Relaxed surfaces of YSn2Ir (Cmcm)

Miller indices refer to the conventional cell with roughly a = 4.3 Å, b = 10.7 Å, c = 7.3 Å. A slab's termination, or an adsorbate's site, needn't be the most stable one. Unless it was free, the lattice is the bulk crystal's, which may come from another functional.

A (010) slab (4 Ir, 8 Sn and 4 Y atoms), relaxed in RPBE:
16
Lattice="4.4414 0 0 0 7.5152 0 0 0 24.6171" pbc="T T F"
Y 0 5.636 7.996
Sn 2.221 0.348 8.274
Sn 2.221 3.41 8.274
Ir 0 1.879 9.213
Ir 2.221 5.636 10.189
Sn 0 4.093 10.81
Sn 0 7.18 10.81
Y 2.221 1.879 11.426
Y 2.221 5.636 13.191
Sn 0 0.335 13.807
Sn 0 3.423 13.807
Ir 2.221 1.879 14.429
Ir 0 5.636 15.405
Sn 2.221 4.106 16.343
Sn 2.221 7.167 16.343
Y 0 1.879 16.621

A (010) slab with C added as an adsorbate (1 C, 8 Ir, 16 Sn and 8 Y atoms), relaxed in RPBE with the first 16 atoms held:
33
Lattice="4.4414 7.5152 0 -4.4414 7.5152 0 0 0 24.6171" pbc="T T F"
Y 0 5.636 6.746
Y 0 13.152 6.746
Sn -2.221 7.863 7.024
Sn 2.221 7.863 7.024
Sn -2.221 10.925 7.024
Sn 2.221 10.925 7.024
Ir 0 1.879 7.963
Ir 0 9.394 7.963
Ir -2.221 5.636 8.939
Ir 2.221 5.636 8.939
Sn 0 4.093 9.56
Sn 0 7.18 9.56
Sn 0 11.608 9.56
Sn 0 14.695 9.56
Y -2.221 9.394 10.176
Y 2.221 9.394 10.176
Y 2.221 5.603 11.926
Y -2.221 5.67 11.926
Sn -0.017 0.342 12.574
Sn -0.017 3.416 12.574
Sn 0.017 7.857 12.574
Sn 0.017 10.931 12.574
Ir -2.221 9.394 13.098
Ir 2.221 9.394 13.25
Ir 0 5.636 14.157
Ir 0 13.152 14.157
Sn -2.221 4.145 15.111
Sn 2.22 4.103 15.053
Sn 2.22 7.128 15.111
Sn -2.221 7.169 15.053
Y 0.091 1.879 15.446
Y -0.092 9.394 15.446
C 2.221 9.394 15.596

A (010) slab with C added as an adsorbate (1 C, 8 Ir, 16 Sn and 8 Y atoms), relaxed in RPBE with the first 16 atoms held:
33
Lattice="4.4414 7.5152 0 -4.4414 7.5152 0 0 0 24.6171" pbc="T T F"
Y 0 5.636 6.746
Y 0 13.152 6.746
Sn -2.221 7.863 7.024
Sn 2.221 7.863 7.024
Sn -2.221 10.925 7.024
Sn 2.221 10.925 7.024
Ir 0 1.879 7.963
Ir 0 9.394 7.963
Ir -2.221 5.636 8.939
Ir 2.221 5.636 8.939
Sn 0 4.093 9.56
Sn 0 7.18 9.56
Sn 0 11.608 9.56
Sn 0 14.695 9.56
Y -2.221 9.394 10.176
Y 2.221 9.394 10.176
Y -2.176 5.621 11.966
Y 2.176 5.621 11.966
Sn 0 7.883 12.46
Sn 0 0.335 12.553
Sn 0 3.41 12.642
Sn 0 10.923 12.55
Ir -2.226 9.389 13.226
Ir 2.226 9.389 13.226
Ir 0 13.143 14.132
Ir 0 5.759 14.287
Sn -2.305 7.124 15.095
Sn 2.305 7.124 15.095
Sn -2.05 11.451 15.193
Sn 2.05 11.451 15.193
C 0 4.147 15.276
Y 0 9.104 15.373
Y 0 1.825 15.501

A (010) slab with CH3 added as an adsorbate (1 C, 3 H, 8 Ir, 16 Sn and 8 Y atoms), relaxed in RPBE with the first 16 atoms held:
36
Lattice="4.4414 7.5152 0 -4.4414 7.5152 0 0 0 24.6171" pbc="T T F"
Y 0 5.636 6.746
Y 0 13.152 6.746
Sn -2.221 7.863 7.024
Sn 2.221 7.863 7.024
Sn -2.221 10.925 7.024
Sn 2.221 10.925 7.024
Ir 0 1.879 7.963
Ir 0 9.394 7.963
Ir -2.221 5.636 8.939
Ir 2.221 5.636 8.939
Sn 0 4.093 9.56
Sn 0 7.18 9.56
Sn 0 11.608 9.56
Sn 0 14.695 9.56
Y -2.221 9.394 10.176
Y 2.221 9.394 10.176
Y -2.22 5.637 11.912
Y 2.22 5.637 11.912
Sn 0 7.838 12.542
Sn 0 10.951 12.541
Sn 0 0.366 12.621
Sn 0 3.392 12.621
Ir -2.184 9.395 13.135
Ir 2.184 9.395 13.135
Ir 0 5.639 14.135
Ir 0 13.149 14.134
Sn -2.226 4.105 15.032
Sn 2.226 4.105 15.032
Sn -2.215 7.168 15.033
Sn 2.215 7.168 15.033
Y 0 9.394 15.349
Y 0 1.875 15.753
C 0 1.81 18.11
H 0 0.771 18.492
H -0.884 2.306 18.552
H 0.884 2.306 18.552

A (010) slab with CH3 added as an adsorbate (1 C, 3 H, 8 Ir, 16 Sn and 8 Y atoms), relaxed in RPBE with the first 16 atoms held:
36
Lattice="4.4414 7.5152 0 -4.4414 7.5152 0 0 0 24.6171" pbc="T T F"
Y 0 5.636 6.746
Y 0 13.152 6.746
Sn -2.221 7.863 7.024
Sn 2.221 7.863 7.024
Sn -2.221 10.925 7.024
Sn 2.221 10.925 7.024
Ir 0 1.879 7.963
Ir 0 9.394 7.963
Ir -2.221 5.636 8.939
Ir 2.221 5.636 8.939
Sn 0 4.093 9.56
Sn 0 7.18 9.56
Sn 0 11.608 9.56
Sn 0 14.695 9.56
Y -2.221 9.394 10.176
Y 2.221 9.394 10.176
Y 2.22 5.581 11.897
Y -2.221 5.692 11.897
Sn -0.003 0.354 12.595
Sn -0.003 3.404 12.595
Sn 0.007 7.871 12.605
Sn 0.007 10.917 12.605
Ir -2.222 9.394 13.131
Ir 2.228 9.394 13.244
Ir 0.013 5.633 14.119
Ir 0.013 13.155 14.119
Sn -2.214 4.291 14.963
Sn 2.228 6.982 14.963
Sn 2.217 3.902 15.097
Sn -2.224 7.371 15.097
Y -0.387 1.879 15.598
Y 0.373 9.394 15.642
C 2.075 9.394 17.563
H 1.603 8.502 18.022
H 3.084 9.394 18.033
H 1.603 10.286 18.022

A (010) slab (8 Ir, 16 Sn and 8 Y atoms), relaxed in RPBE with the first 16 atoms held:
32
Lattice="4.4414 7.5152 0 -4.4414 7.5152 0 0 0 24.6171" pbc="T T F"
Y 0 5.636 6.746
Y 0 13.152 6.746
Sn -2.221 7.863 7.024
Sn 2.221 7.863 7.024
Sn -2.221 10.925 7.024
Sn 2.221 10.925 7.024
Ir 0 1.879 7.963
Ir 0 9.394 7.963
Ir -2.221 5.636 8.939
Ir 2.221 5.636 8.939
Sn 0 4.093 9.56
Sn 0 7.18 9.56
Sn 0 11.608 9.56
Sn 0 14.695 9.56
Y -2.221 9.394 10.176
Y 2.221 9.394 10.176
Y -2.221 5.636 11.937
Y 2.221 5.636 11.937
Sn 0 0.333 12.56
Sn 0 3.424 12.56
Sn 0 7.848 12.559
Sn 0 10.938 12.559
Ir -2.221 9.393 13.162
Ir 2.221 9.393 13.162
Ir 0 5.637 14.158
Ir 0 13.15 14.158
Sn -2.221 4.099 15.085
Sn 2.221 4.099 15.085
Sn -2.22 7.172 15.085
Sn 2.22 7.172 15.085
Y 0 1.878 15.377
Y 0 9.393 15.377
